Relaxed crystal structures

BaNdCo2O5 (Pmmm), relaxed in r2SCAN:
{"group": "Pmmm", "cell": {"a": 3.855, "b": 4.061, "c": 7.516}, "sites": [["Ba", "1a", 0, 0, 0], ["Nd", "1c", 0, 0, 0.5], ["Co", "2t", 0.5, 0.5, 0.2483], ["O", "1f", 0.5, 0.5, 0], ["O", "2r", 0, 0.5, 0.3062], ["O", "2s", 0.5, 0, 0.2962]]}

La4Co3FeO12 (P-1), relaxed in r2SCAN:
{"group": "P-1", "cell": {"a": 5.403, "b": 5.47, "c": 7.639, "alpha": 90.07, "beta": 90.26, "gamma": 90.07}, "sites": [["La", "2i", 0.0084, 0.4948, 0.7517], ["La", "2i", 0.4906, -0.0014, 0.249], ["Co", "1a", 0, 0, 0], ["Co", "1b", 0, 0, 0.5], ["Co", "1e", 0.5, 0.5, 0], ["Fe", "1h", 0.5, 0.5, 0.5], ["O", "2i", 0.0058, 0.0666, 0.2486], ["O", "2i", 0.2361, 0.7367, 0.0341], ["O", "2i", 0.2533, 0.2385, 0.5317], ["O", "2i", 0.2633, 0.2359, 0.9634], ["O", "2i", 0.2397, 0.7482, 0.4703], ["O", "2i", 0.5001, 0.5572, 0.7553]]}

La4Co3FeO12 (P-1), relaxed in r2SCAN+U:
{"group": "P-1", "cell": {"a": 5.454, "b": 5.5, "c": 7.736, "alpha": 90.3, "beta": 89.79, "gamma": 89.95}, "sites": [["La", "2i", 0.0167, 0.4988, 0.7518], ["La", "2i", 0.4779, -0.0065, 0.2499], ["Co", "1a", 0, 0, 0], ["Co", "1b", 0, 0, 0.5], ["Co", "1e", 0.5, 0.5, 0], ["Fe", "1h", 0.5, 0.5, 0.5], ["O", "2i", 0.0093, 0.0664, 0.2556], ["O", "2i", 0.2428, 0.7249, 0.0347], ["O", "2i", 0.2752, 0.2193, 0.535], ["O", "2i", 0.2723, 0.2461, 0.9639], ["O", "2i", 0.2199, 0.726, 0.4662], ["O", "2i", 0.4964, 0.5652, 0.7532]]}

Zn2Mn3O8 (P63mc), relaxed in r2SCAN:
{"group": "P6_3mc", "cell": {"a": 5.735, "c": 9.251}, "sites": [["Zn", "2b", "1/3", "2/3", 0], ["Zn", "2b", "1/3", "2/3", 0.3883], ["Mn", "6c", 0.1634, 0.8366, 0.6755], ["O", "2a", 0, 0, 0.0702], ["O", "2b", "1/3", "2/3", 0.7832], ["O", "6c", 0.1578, 0.8422, 0.2779], ["O", "6c", 0.482, 0.518, 0.558]]}

SrLa2Co3O9 (P-1), relaxed in r2SCAN:
{"group": "P-1", "cell": {"a": 5.477, "b": 5.426, "c": 13.186, "alpha": 88.96, "beta": 89.83, "gamma": 120.43}, "sites": [["Sr", "2i", 0.0047, 1.0037, 0.248], ["La", "2i", 0.3327, 0.6671, 0.5862], ["La", "2i", 0.335, 0.6696, 0.0843], ["Co", "1a", 0, 0, 0], ["Co", "1b", 0, 0, 0.5], ["Co", "2i", 0.3321, 0.6636, 0.834], ["Co", "2i", 0.3339, 0.6663, 0.3333], ["O", "2i", 0.0209, 0.4802, 0.2505], ["O", "2i", 0.1292, 0.7817, 0.4161], ["O", "2i", 0.1973, 0.3283, 0.4178], ["O", "2i", 0.1328, 0.3316, 0.916], ["O", "2i", 0.2199, 0.8755, 0.9269], ["O", "2i", 0.3222, 0.2163, 0.0839], ["O", "2i", 0.3573, 0.1369, 0.5784], ["O", "2i", 0.4651, 0.4564, 0.7425], ["O", "2i", 0.52, 0.9907, 0.7483]]}
